Relaxed point defects in Ga3IrNi2 (Cmmm)

Each is one defect in a periodic cell, named by the atoms that it adds and removes. Nearby atoms may have rearranged, and its site needn't be the most stable one. Unless it was free, the lattice is the bulk crystal's, which may come from another functional.

One interstitial He atom (Ga9HeIr3Ni6), relaxed in r2SCAN with the lattice free:
19
Lattice="-4.9649 0.0023 4.0327 -7.4548 -4.5412 12.0869 -14.9127 0.0083 24.1747" pbc="T T T"
Ga -7.389 -1.495 9.976
Ni -8.636 -2.254 11.984
Ga -9.882 -3.012 13.991
Ir -9.88 -4.526 16.011
Ni -11.123 -2.261 16.005
He -12.358 -4.525 18.029
Ga -12.362 -1.528 18.028
Ni -13.608 -2.257 20.05
Ga -14.849 -3.009 22.063
Ni -16.092 -2.252 24.072
Ga -17.328 -4.521 24.272
Ga -17.335 -1.49 26.077
Ir -19.808 -4.522 28.127
Ga -17.336 -4.523 28.098
Ni -18.577 -2.244 28.092
Ga -19.819 -2.976 30.114
Ir -19.829 -4.52 32.101
Ni -21.063 -2.242 32.135
Ga -22.31 -4.523 35.961
